Relaxed structures from a DFT study of the reaction Sn (second layer) + Si (top layer) → Sn (top layer) + Si (second layer) (direct exchange between the top two layers; the two bonded atoms swap places directly, with no adatom or vacancy to help) on H-covered Si(001)-2×1, strained by +1.5% in its plane

They can include metastable forms and reference structures, such as a clean host or a free molecule. Learned potentials proposed many of the starting structures, and made any amorphous part.

A slab (H48Si111Sn), relaxed in r2SCAN+rVV10 with the first 64 atoms held:
160
Lattice="15.6054 0 0 0 15.6054 0 0 0 22.5" pbc="T T F"
H 1.951 0.807 6
H 5.852 0.807 6
H 9.753 0.807 6
H 13.655 0.807 6
H 1.951 3.094 6
H 5.852 3.094 6
H 9.753 3.094 6
H 13.655 3.094 6
H 1.951 4.708 6
H 5.852 4.708 6
H 9.753 4.708 6
H 13.655 4.708 6
H 1.951 6.996 6
H 5.852 6.996 6
H 9.753 6.996 6
H 13.655 6.996 6
H 1.951 8.61 6
H 5.852 8.61 6
H 9.753 8.61 6
H 13.655 8.61 6
H 1.951 10.897 6
H 5.852 10.897 6
H 9.753 10.897 6
H 13.655 10.897 6
H 1.951 12.511 6
H 5.852 12.511 6
H 9.753 12.511 6
H 13.655 12.511 6
H 1.951 14.798 6
H 5.852 14.798 6
H 9.753 14.798 6
H 13.655 14.798 6
Si 1.951 1.951 6.955
Si 5.852 1.951 6.955
Si 9.753 1.951 6.955
Si 13.655 1.951 6.955
Si 1.951 5.852 6.955
Si 5.852 5.852 6.955
Si 9.753 5.852 6.955
Si 13.655 5.852 6.955
Si 1.951 9.753 6.955
Si 5.852 9.753 6.955
Si 9.753 9.753 6.955
Si 13.655 9.753 6.955
Si 1.951 13.655 6.955
Si 5.852 13.655 6.955
Si 9.753 13.655 6.955
Si 13.655 13.655 6.955
Si 0 1.951 8.3
Si 3.901 1.951 8.3
Si 7.803 1.951 8.3
Si 11.704 1.951 8.3
Si 0 5.852 8.3
Si 3.901 5.852 8.3
Si 7.803 5.852 8.3
Si 11.704 5.852 8.3
Si 0 9.753 8.3
Si 3.901 9.753 8.3
Si 7.803 9.753 8.3
Si 11.704 9.753 8.3
Si 0 13.655 8.3
Si 3.901 13.655 8.3
Si 7.803 13.655 8.3
Si 11.704 13.655 8.3
Si 3.933 0 9.64
Si 7.77 0 9.641
Si 11.741 0 9.638
Si 15.574 0 9.641
Si 3.931 3.899 9.638
Si 7.774 3.903 9.645
Si 11.736 3.902 9.643
Si 15.574 3.9 9.639
Si 3.936 7.803 9.646
Si 7.77 7.803 9.646
Si 15.57 7.803 9.643
Si 3.931 11.706 9.638
Si 7.774 11.703 9.645
Si 11.736 11.704 9.643
Si 15.574 11.705 9.639
Si 11.729 7.803 9.65
Si 1.951 0 10.896
Si 9.758 0 10.888
Si 1.95 3.9 10.895
Si 9.758 3.91 10.907
Si 1.949 7.803 10.896
Si 9.745 7.803 10.916
Si 1.95 11.705 10.895
Si 9.758 11.695 10.907
Si 5.85 0 11.069
Si 13.657 0 11.071
Si 5.847 3.894 11.065
Si 13.658 3.897 11.067
Si 5.856 7.803 11.082
Si 13.652 7.803 11.076
Si 5.847 11.711 11.065
Si 13.658 11.708 11.067
Si 9.758 1.947 12.188
Si 1.951 1.95 12.193
Si 1.948 5.851 12.192
Si 9.747 5.856 12.223
Si 9.748 9.749 12.223
Si 1.948 9.755 12.192
Si 1.951 13.655 12.193
Si 9.758 13.658 12.188
Si 5.85 1.947 12.461
Si 13.657 1.949 12.46
Si 5.838 5.836 12.457
Si 13.658 5.842 12.457
Si 5.838 9.77 12.457
Si 13.658 9.763 12.457
Si 5.85 13.659 12.461
Si 13.657 13.656 12.46
Si 0.12 1.95 13.68
Si 3.782 1.95 13.682
Si 7.924 1.924 13.67
Si 11.588 1.947 13.677
Si 0.118 5.85 13.679
Si 3.776 5.849 13.681
Si 7.891 5.758 13.681
Si 11.602 5.846 13.691
Si 0.118 9.756 13.679
Si 3.776 9.757 13.681
Si 7.891 9.847 13.681
Si 11.602 9.758 13.692
Si 0.12 13.655 13.68
Si 3.782 13.656 13.681
Si 7.924 13.681 13.67
Si 11.588 13.658 13.677
Si 0.743 0 14.878
Si 3.157 0 14.879
Si 8.552 0 14.877
Si 10.966 0 14.878
Si 8.546 3.844 14.879
Si 0.741 3.9 14.879
Si 3.156 3.899 14.88
Si 10.963 3.891 14.881
Si 0.741 7.803 14.875
Si 3.157 7.803 14.875
Si 11.148 7.802 14.941
Si 0.741 11.705 14.878
Si 3.156 11.706 14.88
Si 10.962 11.714 14.882
Si 8.546 11.761 14.879
Sn 8.523 7.803 15.124
H 0.228 0 16.28
H 3.671 0 16.281
H 8.03 -0.001 16.276
H 11.481 0 16.279
H 0.226 3.899 16.28
H 3.67 3.901 16.282
H 8.028 3.852 16.28
H 11.473 3.881 16.285
H 0.229 7.802 16.278
H 3.67 7.803 16.278
H 11.81 7.802 16.279
H 0.226 11.705 16.28
H 3.671 11.705 16.281
H 11.472 11.724 16.285
H 8.028 11.753 16.28
H 7.917 7.804 16.731

A slab (H48Si111Sn), relaxed in r2SCAN+rVV10 with the first 64 atoms held:
160
Lattice="15.6054 0 0 0 15.6054 0 0 0 22.5" pbc="T T F"
H 1.951 0.807 6
H 5.852 0.807 6
H 9.753 0.807 6
H 13.655 0.807 6
H 1.951 3.094 6
H 5.852 3.094 6
H 9.753 3.094 6
H 13.655 3.094 6
H 1.951 4.708 6
H 5.852 4.708 6
H 9.753 4.708 6
H 13.655 4.708 6
H 1.951 6.996 6
H 5.852 6.996 6
H 9.753 6.996 6
H 13.655 6.996 6
H 1.951 8.61 6
H 5.852 8.61 6
H 9.753 8.61 6
H 13.655 8.61 6
H 1.951 10.897 6
H 5.852 10.897 6
H 9.753 10.897 6
H 13.655 10.897 6
H 1.951 12.511 6
H 5.852 12.511 6
H 9.753 12.511 6
H 13.655 12.511 6
H 1.951 14.798 6
H 5.852 14.798 6
H 9.753 14.798 6
H 13.655 14.798 6
Si 1.951 1.951 6.955
Si 5.852 1.951 6.955
Si 9.753 1.951 6.955
Si 13.655 1.951 6.955
Si 1.951 5.852 6.955
Si 5.852 5.852 6.955
Si 9.753 5.852 6.955
Si 13.655 5.852 6.955
Si 1.951 9.753 6.955
Si 5.852 9.753 6.955
Si 9.753 9.753 6.955
Si 13.655 9.753 6.955
Si 1.951 13.655 6.955
Si 5.852 13.655 6.955
Si 9.753 13.655 6.955
Si 13.655 13.655 6.955
Si 0 1.951 8.3
Si 3.901 1.951 8.3
Si 7.803 1.951 8.3
Si 11.704 1.951 8.3
Si 0 5.852 8.3
Si 3.901 5.852 8.3
Si 7.803 5.852 8.3
Si 11.704 5.852 8.3
Si 0 9.753 8.3
Si 3.901 9.753 8.3
Si 7.803 9.753 8.3
Si 11.704 9.753 8.3
Si 0 13.655 8.3
Si 3.901 13.655 8.3
Si 7.803 13.655 8.3
Si 11.704 13.655 8.3
Si 7.774 0.001 9.645
Si 11.736 0 9.643
Si 15.574 -0.001 9.639
Si 3.936 3.901 9.646
Si 7.77 3.901 9.646
Si 15.57 3.901 9.643
Si 3.931 7.805 9.638
Si 7.774 7.801 9.645
Si 11.736 7.802 9.643
Si 15.574 7.804 9.639
Si 3.933 11.704 9.64
Si 7.77 11.704 9.641
Si 11.741 11.704 9.638
Si 15.574 11.704 9.641
Si 3.931 15.603 9.638
Si 11.729 3.901 9.65
Si 1.95 -0.001 10.895
Si 9.758 0.009 10.907
Si 1.949 3.901 10.896
Si 9.744 3.902 10.916
Si 1.95 7.804 10.895
Si 9.758 7.794 10.907
Si 1.951 11.704 10.896
Si 9.758 11.704 10.888
Si 5.856 3.901 11.082
Si 13.652 3.901 11.076
Si 5.847 7.81 11.065
Si 13.658 7.807 11.067
Si 5.85 11.704 11.069
Si 13.657 11.704 11.071
Si 5.847 15.598 11.065
Si 13.658 15.601 11.067
Si 1.948 1.95 12.192
Si 9.748 1.955 12.223
Si 9.747 5.848 12.224
Si 1.948 5.853 12.192
Si 1.951 9.754 12.193
Si 9.758 9.757 12.188
Si 1.951 13.654 12.193
Si 9.758 13.652 12.188
Si 5.838 1.935 12.457
Si 13.658 1.941 12.457
Si 5.838 5.868 12.457
Si 13.658 5.862 12.457
Si 5.85 9.757 12.461
Si 13.657 9.755 12.46
Si 5.85 13.651 12.461
Si 13.657 13.654 12.46
Si 0.118 1.948 13.679
Si 3.776 1.947 13.681
Si 7.891 1.857 13.681
Si 11.602 1.946 13.692
Si 0.118 5.855 13.679
Si 3.776 5.856 13.681
Si 7.891 5.946 13.681
Si 11.602 5.858 13.691
Si 0.12 9.754 13.68
Si 3.782 9.754 13.682
Si 7.924 9.78 13.67
Si 11.588 9.757 13.677
Si 7.924 13.628 13.67
Si 0.12 13.654 13.68
Si 3.782 13.654 13.681
Si 11.588 13.652 13.677
Si 0.741 -0.001 14.878
Si 0.741 3.901 14.875
Si 3.157 3.901 14.875
Si 11.148 3.902 14.941
Si 0.741 7.804 14.878
Si 3.156 7.805 14.88
Si 10.963 7.814 14.881
Si 8.547 7.86 14.879
Si 0.743 11.704 14.878
Si 3.157 11.704 14.879
Si 8.552 11.704 14.876
Si 10.966 11.704 14.878
Si 8.546 15.548 14.879
Si 3.156 15.603 14.88
Si 10.962 15.595 14.882
Sn 8.523 3.901 15.124
H 3.671 0 16.281
H 0.229 3.901 16.278
H 3.67 3.902 16.278
H 11.81 3.902 16.279
H 0.226 7.804 16.28
H 3.67 7.804 16.282
H 11.473 7.824 16.285
H 8.029 7.852 16.28
H 0.228 11.704 16.28
H 3.671 11.705 16.281
H 8.03 11.704 16.276
H 11.481 11.705 16.279
H 0.226 15.604 16.28
H 8.028 15.556 16.28
H 11.472 15.586 16.285
H 7.916 3.899 16.731

A slab (H48Si111Sn), relaxed in r2SCAN+rVV10 with the first 64 atoms held:
160
Lattice="15.6054 0 0 0 15.6054 0 0 0 22.5" pbc="T T F"
H 1.951 0.807 6
H 5.852 0.807 6
H 9.753 0.807 6
H 13.655 0.807 6
H 1.951 3.094 6
H 5.852 3.094 6
H 9.753 3.094 6
H 13.655 3.094 6
H 1.951 4.708 6
H 5.852 4.708 6
H 9.753 4.708 6
H 13.655 4.708 6
H 1.951 6.996 6
H 5.852 6.996 6
H 9.753 6.996 6
H 13.655 6.996 6
H 1.951 8.61 6
H 5.852 8.61 6
H 9.753 8.61 6
H 13.655 8.61 6
H 1.951 10.897 6
H 5.852 10.897 6
H 9.753 10.897 6
H 13.655 10.897 6
H 1.951 12.511 6
H 5.852 12.511 6
H 9.753 12.511 6
H 13.655 12.511 6
H 1.951 14.798 6
H 5.852 14.798 6
H 9.753 14.798 6
H 13.655 14.798 6
Si 1.951 1.951 6.955
Si 5.852 1.951 6.955
Si 9.753 1.951 6.955
Si 13.655 1.951 6.955
Si 1.951 5.852 6.955
Si 5.852 5.852 6.955
Si 9.753 5.852 6.955
Si 13.655 5.852 6.955
Si 1.951 9.753 6.955
Si 5.852 9.753 6.955
Si 9.753 9.753 6.955
Si 13.655 9.753 6.955
Si 1.951 13.655 6.955
Si 5.852 13.655 6.955
Si 9.753 13.655 6.955
Si 13.655 13.655 6.955
Si 0 1.951 8.3
Si 3.901 1.951 8.3
Si 7.803 1.951 8.3
Si 11.704 1.951 8.3
Si 0 5.852 8.3
Si 3.901 5.852 8.3
Si 7.803 5.852 8.3
Si 11.704 5.852 8.3
Si 0 9.753 8.3
Si 3.901 9.753 8.3
Si 7.803 9.753 8.3
Si 11.704 9.753 8.3
Si 0 13.655 8.3
Si 3.901 13.655 8.3
Si 7.803 13.655 8.3
Si 11.704 13.655 8.3
Si 3.94 0.002 9.645
Si 7.774 0.001 9.645
Si 11.741 0 9.639
Si 15.579 -0.001 9.639
Si 3.924 3.896 9.638
Si 11.734 3.899 9.642
Si 15.565 3.9 9.64
Si 3.924 7.808 9.638
Si 11.734 7.805 9.642
Si 15.565 7.804 9.64
Si 3.94 11.702 9.645
Si 7.774 11.703 9.645
Si 11.741 11.704 9.639
Si 15.579 11.705 9.639
Si 7.769 3.905 9.65
Si 7.769 7.799 9.65
Si 1.956 0 10.897
Si 9.761 0.004 10.896
Si 1.94 3.898 10.894
Si 9.758 3.904 10.907
Si 1.94 7.806 10.894
Si 9.758 7.8 10.907
Si 1.956 11.704 10.897
Si 9.761 11.7 10.896
Si 5.859 0.005 11.082
Si 5.836 3.891 11.068
Si 13.649 3.903 11.076
Si 5.836 7.813 11.068
Si 13.65 7.801 11.076
Si 5.858 11.699 11.082
Si 13.663 11.708 11.063
Si 13.663 15.601 11.063
Si 1.954 1.95 12.194
Si 9.768 1.951 12.202
Si 1.894 5.852 12.183
Si 9.799 5.852 12.202
Si 1.954 9.754 12.194
Si 9.768 9.753 12.202
Si 1.957 13.655 12.194
Si 9.763 13.655 12.186
Si 5.708 5.852 12.419
Si 13.667 1.941 12.45
Si 5.861 1.955 12.484
Si 13.64 5.852 12.476
Si 5.862 9.749 12.484
Si 13.667 9.763 12.45
Si 5.857 13.655 12.466
Si 13.665 13.655 12.455
Si 0.12 1.945 13.677
Si 7.947 1.911 13.7
Si 11.613 1.936 13.676
Si 3.781 1.953 13.689
Si 0.091 5.852 13.689
Si 3.699 5.852 13.669
Si 11.591 5.852 13.713
Si 0.12 9.759 13.677
Si 3.781 9.752 13.689
Si 7.947 9.793 13.7
Si 11.613 9.768 13.676
Si 0.124 13.655 13.679
Si 3.787 13.655 13.685
Si 7.933 13.655 13.672
Si 11.598 13.655 13.67
Sn 7.834 5.852 13.883
Si 3.158 -0.001 14.882
Si 0.72 3.897 14.88
Si 3.133 3.9 14.881
Si 11.036 3.866 14.912
Si 0.721 7.807 14.879
Si 3.133 7.805 14.88
Si 11.035 7.838 14.912
Si 0.744 11.706 14.879
Si 3.159 11.705 14.882
Si 8.565 11.736 14.877
Si 10.98 11.714 14.876
Si 0.744 15.604 14.878
Si 8.565 15.574 14.877
Si 10.98 15.596 14.876
Si 8.639 3.711 15.056
Si 8.639 7.993 15.056
H 3.67 -0.001 16.285
H 0.201 3.89 16.28
H 3.655 3.924 16.28
H 11.624 3.859 16.285
H 0.202 7.814 16.28
H 3.655 7.781 16.279
H 11.623 7.846 16.285
H 0.227 11.706 16.28
H 3.671 11.705 16.285
H 8.049 11.728 16.278
H 11.498 11.718 16.277
H 0.227 15.603 16.28
H 8.049 15.581 16.279
H 11.498 15.592 16.277
H 8.195 3.582 16.475
H 8.195 8.121 16.475
